Relaxed structures from a DFT study of these cases:
- butyltrihydroxysilane adsorbed on amorphous Al2O3 with 7.2 OH per nm²
- the reaction OH* + Si(nBu)(OH)3 → C4H11O3Si* + H2O (Si(nBu)(OH)3 = butyltrihydroxysilane) on amorphous Al2O3 with 7.2 OH per nm²
- the reaction Si(nBu)(OH)3 → C4H11O3Si* + H* (by O-H scission; Si(nBu)(OH)3 = butyltrihydroxysilane) on amorphous Al2O3 with 7.2 OH per nm²
- the reaction O-H* + Si(nBu)(OH)3 → O-Si(nBu)(OH)2* + H2O (Si(nBu)(OH)3 = butyltrihydroxysilane) on amorphous Al2O3 with 7.2 OH per nm²

They can include metastable forms and reference structures, such as a clean host or a free molecule. Learned potentials proposed many of the starting structures, and made any amorphous part.

A slab (Al36C4H24O63Si), relaxed in r2SCAN+rVV10 with the first 52 atoms held:
128
Lattice="10.3634 0 0 -0.0736 10.699 0 0 0 35" pbc="T T F"
H 0.559 4.656 6
H 9.607 0.713 6.199
H 5.632 10.403 6.731
O 0.467 5.129 6.829
O 9.748 10.666 6.761
H 9.216 6.821 7.071
O 5.081 10.394 7.52
H 5.85 3.325 7.611
H 1.074 0.032 7.696
O 8.667 6.339 7.703
O 9.895 2.857 7.856
O 7.309 9.059 7.923
O 7.394 1.112 8.008
O 5.21 2.731 8.013
O 2.407 3.369 8.13
Al 9.449 4.684 8.081
Al 1.776 5.05 8.104
O 2.843 6.349 8.106
Al 8.641 10.293 8.097
O 1.708 0.529 8.281
Al 1.059 2.227 8.485
Al 5.694 1.061 8.626
O 7.882 4.029 8.639
O 9.609 8.793 8.656
Al 8.473 2.212 8.85
Al 5.698 9.097 8.78
Al 8.071 7.672 8.858
O 3.776 9.044 9.201
Al 3.864 3.176 9.336
O 0.419 4.942 9.326
O 9.387 0.712 9.424
Al 3.141 7.388 9.432
O 4.031 1.361 9.509
O 6.329 7.542 9.528
Al 2.936 10.63 9.5
O 5.972 10.427 9.972
Al 6.879 4.149 10.114
O 0.801 2.328 10.245
O 5.134 4.168 10.174
Al 10.305 8.272 10.16
O 1.593 7.613 10.329
O 9.011 7.104 10.36
O 7.605 2.534 10.503
O 2.728 4.054 10.619
Al 0.226 0.58 10.739
O 4.096 6.629 10.674
Al 0.954 4.024 10.781
O 1.936 10.629 10.955
O 7.274 5.504 11.122
Al 5.875 6.843 11.183
O 9.971 9.604 11.252
Al 4.009 4.947 11.604
Al 5.901 10.106 11.639
Al 8.885 5.957 11.727
O 10.055 4.568 11.958
Al 8.021 1.809 12.079
Al 1.985 7.261 12.085
O 9.751 1.334 12.201
O 6.383 8.435 12.203
O 4.397 10.524 12.486
O 6.902 0.538 12.576
O 2.481 5.646 12.574
O 5.233 5.966 12.622
O 4.504 3.541 12.736
O 0.26 7.414 12.656
Al 2.561 10.384 12.684
Al 10.101 9.116 12.899
O 2.733 8.527 13.065
O 7.626 3.107 13.168
O 2.321 1.422 13.319
O 0.884 10.228 13.521
O 8.611 5.953 13.559
Al 0.429 1.22 13.681
Al 6.003 3.338 13.724
Al 3.502 2.583 13.83
Al 9.692 4.407 13.807
Al 7.072 8.476 13.889
Al 5.355 0.222 14.025
O 8.825 8.614 13.981
O 0.318 2.936 14.311
Al 2.284 5.354 14.321
Al 5.13 6.138 14.328
O 5.094 1.906 14.493
O 0.571 5.536 14.549
Al 9.956 7.047 14.485
H 1.254 3.262 14.653
O 2.644 3.737 14.797
O 6.499 7.125 14.837
O 6.624 9.978 14.784
O 9.443 0.937 14.893
O 6.003 4.677 14.884
O 3.493 6.578 14.881
Al 2.844 8.34 14.946
O 3.89 9.998 14.891
Al 7.576 5.586 15.234
O 0.969 8.079 15.182
O 8.669 4.126 15.307
Al 8.073 10.666 15.598
Al 9.161 2.506 15.768
H 0.708 8.64 15.925
H 3.89 10.082 15.861
O 8.95 6.759 16.026
O 7.601 1.575 16.307
H 6.701 1.893 16.394
H 8.612 8.689 16.64
O 3.047 8.657 16.685
O 8.74 9.63 16.781
O 10.13 2.723 17.193
O 7.313 5.516 17.191
H 2.839 7.976 17.324
H 6.974 4.737 17.636
Si 8.834 6.211 17.581
H 10.062 4.242 17.719
H 10.311 2.02 17.817
O 9.912 5.156 18.095
H 6.793 8.418 18.099
H 9.262 8.321 18.737
C 8.583 7.48 18.9
H 7.378 0.094 18.971
C 7.138 7.985 19.044
H 6.479 7.134 19.244
H 8.902 7.002 19.833
H 8.738 10.223 19.805
C 7.658 10.343 19.901
C 6.96 9.014 20.16
H 5.889 9.192 20.298
H 7.545 0.346 20.716
H 7.323 8.584 21.102

A slab (Al36C4H24O63Si), relaxed in r2SCAN+rVV10 with the first 52 atoms held:
128
Lattice="10.3634 0 0 -0.0736 10.699 0 0 0 35" pbc="T T F"
H 0.559 4.656 6
H 9.607 0.713 6.198
H 5.632 10.403 6.731
O 0.467 5.129 6.828
O 9.748 10.666 6.761
H 9.216 6.821 7.071
O 5.081 10.394 7.52
H 5.85 3.325 7.611
H 1.074 0.032 7.696
O 8.667 6.339 7.703
O 9.895 2.857 7.856
O 7.309 9.059 7.923
O 7.394 1.112 8.008
O 5.21 2.731 8.013
O 2.407 3.369 8.13
Al 9.449 4.684 8.081
Al 1.776 5.05 8.104
O 2.843 6.349 8.106
Al 8.641 10.293 8.097
O 1.708 0.529 8.281
Al 1.059 2.227 8.485
Al 5.694 1.061 8.626
O 7.882 4.029 8.639
O 9.609 8.793 8.656
Al 8.473 2.212 8.85
Al 5.698 9.097 8.78
Al 8.071 7.672 8.858
O 3.776 9.044 9.201
Al 3.864 3.176 9.336
O 0.419 4.942 9.326
O 9.387 0.712 9.424
Al 3.141 7.388 9.432
O 4.031 1.361 9.509
O 6.329 7.542 9.528
Al 2.936 10.63 9.5
O 5.972 10.427 9.972
Al 6.879 4.149 10.114
O 0.801 2.328 10.245
O 5.134 4.168 10.174
Al 10.305 8.272 10.16
O 1.593 7.613 10.329
O 9.011 7.104 10.36
O 7.605 2.534 10.503
O 2.728 4.054 10.619
Al 0.226 0.58 10.739
O 4.096 6.629 10.674
Al 0.954 4.024 10.781
O 1.936 10.629 10.955
O 7.274 5.504 11.122
Al 5.875 6.843 11.183
O 9.971 9.604 11.252
Al 4.009 4.947 11.604
Al 5.899 10.104 11.641
Al 8.884 5.956 11.727
O 10.057 4.568 11.958
Al 8.015 1.81 12.083
Al 1.984 7.262 12.085
O 9.747 1.333 12.199
O 6.388 8.435 12.211
O 4.397 10.515 12.494
O 6.901 0.533 12.58
O 2.482 5.647 12.572
O 5.231 5.975 12.617
O 4.504 3.548 12.736
O 0.258 7.413 12.655
Al 2.56 10.383 12.684
Al 10.099 9.115 12.898
O 2.728 8.528 13.071
O 7.618 3.106 13.17
O 2.316 1.419 13.312
O 0.878 10.228 13.528
O 8.611 5.949 13.559
Al 0.424 1.223 13.677
Al 5.998 3.322 13.741
Al 3.499 2.58 13.818
Al 9.701 4.402 13.807
Al 7.075 8.48 13.9
Al 5.364 0.222 14.032
O 8.829 8.607 13.987
O 0.329 2.937 14.309
Al 2.289 5.352 14.317
Al 5.13 6.142 14.318
O 5.074 1.898 14.478
O 0.576 5.537 14.547
Al 9.957 7.043 14.485
H 1.272 3.262 14.645
O 2.643 3.733 14.791
O 6.641 9.987 14.8
O 9.435 0.954 14.894
O 5.996 4.684 14.871
O 3.495 6.576 14.882
O 6.496 7.126 14.851
O 3.907 9.978 14.902
Al 2.846 8.337 14.953
Al 7.576 5.563 15.217
O 0.97 8.076 15.191
O 8.686 4.126 15.306
Al 8.089 10.671 15.624
Al 9.195 2.52 15.799
H 0.691 8.666 15.905
H 3.904 10.081 15.87
O 8.947 6.75 16.024
O 7.666 1.573 16.356
H 8.664 8.661 16.571
O 3.06 8.637 16.698
O 8.762 9.595 16.774
H 7.02 1.809 17.021
O 10.187 2.785 17.203
O 7.325 5.38 17.182
H 2.735 7.99 17.324
H 6.517 5.688 17.603
Si 8.778 6.209 17.575
H 0.099 2.088 17.796
H 10.089 4.326 17.751
H 6.517 8.14 17.862
O 9.916 5.236 18.12
H 6.351 10.588 18.454
H 8.946 8.363 18.741
C 8.336 7.465 18.865
C 6.843 7.841 18.867
H 6.253 6.955 19.14
H 7.95 10.407 19.165
C 6.882 10.344 19.379
H 8.608 7.028 19.831
C 6.475 8.954 19.851
H 5.393 8.937 20.009
H 6.704 0.402 20.125
H 6.935 8.737 20.822

A slab (Al36C4H24O63Si), relaxed in r2SCAN+rVV10 with the first 52 atoms held:
128
Lattice="10.3634 0 0 -0.0736 10.699 0 0 0 35" pbc="T T F"
H 0.559 4.656 6
H 9.607 0.713 6.198
H 5.632 10.403 6.731
O 0.467 5.129 6.828
O 9.748 10.666 6.761
H 9.216 6.821 7.071
O 5.081 10.394 7.52
H 5.85 3.325 7.611
H 1.074 0.032 7.696
O 8.667 6.339 7.703
O 9.895 2.857 7.856
O 7.309 9.059 7.923
O 7.394 1.112 8.008
O 5.21 2.731 8.013
O 2.407 3.369 8.13
Al 9.449 4.684 8.081
Al 1.776 5.05 8.104
O 2.843 6.349 8.106
Al 8.641 10.293 8.097
O 1.708 0.529 8.281
Al 1.059 2.227 8.485
Al 5.694 1.061 8.626
O 7.882 4.029 8.639
O 9.609 8.793 8.656
Al 8.473 2.212 8.85
Al 5.698 9.097 8.78
Al 8.071 7.672 8.858
O 3.776 9.044 9.201
Al 3.864 3.176 9.336
O 0.419 4.942 9.326
O 9.387 0.712 9.424
Al 3.141 7.388 9.432
O 4.031 1.361 9.509
O 6.329 7.542 9.528
Al 2.936 10.63 9.5
O 5.972 10.427 9.972
Al 6.879 4.149 10.114
O 0.801 2.328 10.245
O 5.134 4.168 10.174
Al 10.305 8.272 10.16
O 1.593 7.613 10.329
O 9.011 7.104 10.36
O 7.605 2.534 10.503
O 2.728 4.054 10.619
Al 0.226 0.58 10.739
O 4.096 6.629 10.674
Al 0.954 4.024 10.782
O 1.936 10.629 10.955
O 7.274 5.504 11.122
Al 5.875 6.843 11.183
O 9.971 9.604 11.252
Al 4.009 4.947 11.604
Al 5.929 10.093 11.643
Al 8.88 5.966 11.686
Al 8.119 1.68 12.022
O 10.07 4.618 11.953
Al 1.976 7.295 12.104
O 9.837 1.32 12.243
O 6.354 8.388 12.172
O 7.183 0.309 12.45
O 4.438 10.532 12.507
O 2.458 5.658 12.566
O 5.245 5.927 12.609
O 4.485 3.525 12.741
O 0.268 7.512 12.731
Al 2.548 10.387 12.693
Al 10.033 9.217 12.906
O 2.797 8.517 13.065
O 2.32 1.446 13.19
O 7.571 2.797 13.377
O 8.643 6.014 13.485
O 0.91 10.183 13.547
Al 3.4 2.603 13.837
Al 5.902 3.289 13.773
Al 9.834 4.59 13.798
Al 7.034 8.534 13.827
Al 0.567 1.153 13.965
O 8.783 8.719 14.042
Al 5.073 0.168 14.155
O 0.146 2.972 14.191
Al 2.32 5.371 14.322
Al 5.133 6.134 14.305
O 4.988 1.887 14.523
Al 10.036 7.193 14.54
O 0.62 5.649 14.6
O 9.183 0.87 14.771
O 2.687 3.796 14.83
O 6.495 7.152 14.773
O 6.412 9.965 14.751
Al 8.536 2.519 14.928
H 0.847 3.149 14.873
O 6.08 4.697 14.862
O 3.525 6.58 14.856
O 3.543 10.12 14.882
Al 7.652 5.7 15.029
Al 2.862 8.339 14.967
O 8.676 4.235 15.248
O 1.044 8.125 15.312
Al 7.841 10.678 15.56
O 1.257 1.287 15.665
H 3.31 10.558 15.766
O 8.856 6.789 15.943
O 7.367 1.678 16.102
H 0.834 8.734 16.077
H 6.488 1.968 16.364
H 8.526 7.603 16.358
O 3.36 8.432 16.701
H 0.812 3.814 16.81
O 8.253 9.616 16.881
Si 1.418 0.619 17.098
H 3.161 7.646 17.214
O 0.543 9.858 17.229
O 3.005 0.17 17.273
H 1.182 6.237 17.309
H 9.928 9.859 17.262
H 2.7 5.319 17.379
H 3.085 9.878 17.357
H 7.654 9.552 17.628
C 0.949 4.144 17.842
C 1.721 5.456 17.85
H 10.307 4.302 18.25
H 2.679 2.948 18.27
C 0.926 1.687 18.538
H 10.203 1.847 18.541
C 1.647 3.044 18.63
H 1.889 5.808 18.872
H 1.136 1.085 19.429
H 1.721 3.358 19.677

A slab (Al36C4H24O63Si), relaxed in r2SCAN+rVV10 with the first 52 atoms held:
128
Lattice="10.3634 0 0 -0.0736 10.699 0 0 0 35" pbc="T T F"
H 0.559 4.656 6
H 9.607 0.713 6.198
H 5.632 10.403 6.731
O 0.467 5.129 6.828
O 9.748 10.666 6.761
H 9.216 6.821 7.071
O 5.081 10.394 7.52
H 5.85 3.325 7.611
H 1.074 0.032 7.696
O 8.667 6.339 7.703
O 9.895 2.857 7.856
O 7.309 9.059 7.923
O 7.394 1.112 8.008
O 5.21 2.731 8.013
O 2.407 3.369 8.13
Al 9.449 4.684 8.081
Al 1.776 5.05 8.104
O 2.843 6.349 8.106
Al 8.641 10.293 8.097
O 1.708 0.529 8.281
Al 1.059 2.227 8.485
Al 5.694 1.061 8.626
O 7.882 4.029 8.639
O 9.609 8.793 8.656
Al 8.473 2.212 8.85
Al 5.698 9.097 8.78
Al 8.071 7.672 8.858
O 3.776 9.044 9.201
Al 3.864 3.176 9.336
O 0.419 4.942 9.326
O 9.387 0.712 9.424
Al 3.141 7.388 9.432
O 4.031 1.361 9.509
O 6.329 7.542 9.528
Al 2.936 10.63 9.5
O 5.972 10.427 9.972
Al 6.879 4.149 10.114
O 0.801 2.328 10.245
O 5.134 4.168 10.174
Al 10.305 8.272 10.16
O 1.593 7.613 10.329
O 9.011 7.104 10.36
O 7.605 2.534 10.503
O 2.728 4.054 10.619
Al 0.226 0.58 10.739
O 4.096 6.629 10.674
Al 0.954 4.024 10.782
O 1.936 10.629 10.955
O 7.274 5.504 11.122
Al 5.875 6.843 11.183
O 9.971 9.604 11.252
Al 4.009 4.947 11.604
Al 5.93 10.093 11.643
Al 8.88 5.966 11.688
Al 8.117 1.684 12.023
O 10.074 4.622 11.957
Al 1.978 7.299 12.107
O 9.836 1.324 12.241
O 6.359 8.389 12.172
O 7.179 0.315 12.453
O 4.439 10.528 12.507
O 2.46 5.663 12.568
O 5.242 5.931 12.612
O 4.489 3.527 12.736
O 0.272 7.513 12.739
Al 2.55 10.388 12.689
Al 10.033 9.215 12.905
O 2.797 8.518 13.076
O 2.321 1.451 13.164
O 7.573 2.803 13.377
O 8.644 6.014 13.489
O 0.911 10.183 13.533
Al 3.4 2.602 13.825
Al 5.902 3.292 13.773
Al 9.84 4.596 13.806
Al 7.034 8.533 13.829
Al 0.567 1.155 13.943
O 8.783 8.721 14.044
Al 5.078 0.17 14.153
O 0.148 2.975 14.193
Al 2.323 5.376 14.323
Al 5.13 6.138 14.31
O 4.988 1.888 14.517
O 0.624 5.657 14.614
Al 10.036 7.201 14.551
O 9.187 0.874 14.77
O 2.686 3.797 14.815
O 6.494 7.153 14.775
O 6.415 9.965 14.751
Al 8.536 2.522 14.927
H 0.857 3.147 14.869
O 6.08 4.699 14.863
O 3.521 6.586 14.868
O 3.548 10.127 14.888
Al 7.651 5.701 15.032
Al 2.858 8.35 14.98
O 8.68 4.237 15.256
O 1.034 8.144 15.33
O 1.289 1.253 15.615
Al 7.846 10.679 15.557
H 3.315 10.574 15.762
O 8.852 6.793 15.947
O 7.364 1.678 16.095
H 0.832 8.74 16.101
H 6.486 1.967 16.359
H 8.524 7.605 16.365
O 3.341 8.457 16.716
O 8.261 9.621 16.881
H 1.119 3.59 16.952
Si 1.43 0.669 17.084
H 3.111 7.689 17.243
O 3.011 0.22 17.304
O 0.552 9.922 17.295
H 9.938 9.917 17.303
H 1.127 6.038 17.416
H 3.081 9.929 17.384
H 7.655 9.551 17.621
H 2.523 3.317 17.936
C 1.427 3.337 17.972
C 0.896 1.945 18.331
H 10.16 1.969 18.359
C 1.499 5.815 18.42
H 2.594 5.803 18.382
C 0.976 4.462 18.894
H 10.244 4.484 18.926
H 1.194 6.632 19.077
H 1.216 1.655 19.339
H 1.313 4.263 19.917

A slab (Al36C4H26O64Si), relaxed in r2SCAN+rVV10 with the first 52 atoms held:
131
Lattice="10.3634 0 0 -0.0736 10.699 0 0 0 35" pbc="T T F"
H 0.559 4.656 6
H 9.607 0.713 6.198
H 5.632 10.403 6.731
O 0.467 5.129 6.828
O 9.748 10.666 6.761
H 9.216 6.821 7.071
O 5.081 10.394 7.52
H 5.85 3.325 7.611
H 1.074 0.032 7.696
O 8.667 6.339 7.703
O 9.895 2.857 7.856
O 7.309 9.059 7.923
O 7.394 1.112 8.008
O 5.21 2.731 8.013
O 2.407 3.369 8.13
Al 9.449 4.684 8.081
Al 1.776 5.05 8.104
O 2.843 6.349 8.106
Al 8.641 10.293 8.097
O 1.708 0.529 8.281
Al 1.059 2.227 8.485
Al 5.694 1.061 8.626
O 7.882 4.029 8.639
O 9.609 8.793 8.656
Al 8.473 2.212 8.85
Al 5.698 9.097 8.78
Al 8.071 7.672 8.858
O 3.776 9.044 9.201
Al 3.864 3.176 9.336
O 0.419 4.942 9.326
O 9.387 0.712 9.424
Al 3.141 7.388 9.432
O 4.031 1.361 9.509
O 6.329 7.542 9.528
Al 2.936 10.63 9.5
O 5.972 10.427 9.972
Al 6.879 4.149 10.114
O 0.801 2.328 10.245
O 5.134 4.168 10.174
Al 10.305 8.272 10.16
O 1.593 7.613 10.329
O 9.011 7.104 10.36
O 7.605 2.534 10.503
O 2.728 4.054 10.619
Al 0.226 0.58 10.739
O 4.096 6.629 10.674
Al 0.954 4.024 10.782
O 1.936 10.629 10.955
O 7.274 5.504 11.122
Al 5.875 6.843 11.183
O 9.971 9.604 11.252
Al 4.009 4.947 11.604
Al 5.9 10.122 11.644
Al 8.886 5.94 11.721
O 10.045 4.539 11.955
Al 8.036 1.816 12.079
Al 1.993 7.262 12.078
O 9.759 1.325 12.224
O 6.369 8.44 12.194
O 4.397 10.54 12.493
O 6.899 0.566 12.571
O 2.483 5.648 12.576
O 5.241 5.96 12.619
O 4.517 3.549 12.734
O 0.271 7.419 12.655
Al 2.562 10.393 12.685
Al 10.097 9.122 12.896
O 2.751 8.527 13.047
O 7.681 3.13 13.182
O 2.305 1.432 13.33
O 8.597 5.935 13.537
O 0.896 10.212 13.526
Al 0.415 1.19 13.725
Al 6.028 3.333 13.716
Al 3.499 2.592 13.822
Al 9.598 4.358 13.816
Al 7.064 8.465 13.874
Al 5.345 0.232 14.041
O 8.811 8.627 13.951
Al 2.257 5.354 14.319
Al 5.135 6.129 14.32
O 0.266 2.899 14.398
Al 9.958 7.012 14.427
O 5.089 1.92 14.475
O 0.534 5.478 14.524
H 1.2 3.255 14.678
O 2.637 3.739 14.802
O 6.483 7.127 14.842
O 6.608 9.963 14.764
O 5.996 4.666 14.906
O 3.502 6.565 14.883
Al 2.848 8.331 14.913
O 3.866 10.007 14.886
O 9.454 0.868 14.966
O 1.005 8.018 15.144
O 8.631 4.131 15.377
Al 7.602 5.634 15.35
Al 8.03 10.63 15.632
Al 9.128 2.48 15.841
O 8.938 6.82 15.949
H 3.825 10.085 15.858
H 0.91 8.182 16.092
O 7.586 1.533 16.281
H 8.676 7.708 16.29
H 5.642 3.68 16.363
H 6.816 1.931 16.728
O 2.945 8.624 16.686
O 8.436 9.398 16.798
O 5.836 3.277 17.236
O 7.04 5.59 17.242
H 3.403 8.004 17.252
O 9.847 2.545 17.433
H 3.578 4.373 17.379
H 1.17 4.867 17.411
H 2.021 6.395 17.429
H 8.99 9.66 17.535
H 0.318 2.988 17.588
H 7.653 6.206 17.665
C 1.85 5.483 18.006
Si 6.582 4.299 18.271
C 3.162 4.769 18.308
H 4.48 6.473 18.298
H 8.622 3.248 18.438
H 2.974 3.899 18.948
H 1.327 5.769 18.923
O 7.883 3.663 18.956
C 4.174 5.684 18.998
C 5.429 4.975 19.544
H 3.674 6.196 19.827
H 5.133 4.149 20.201
H 5.998 5.662 20.18
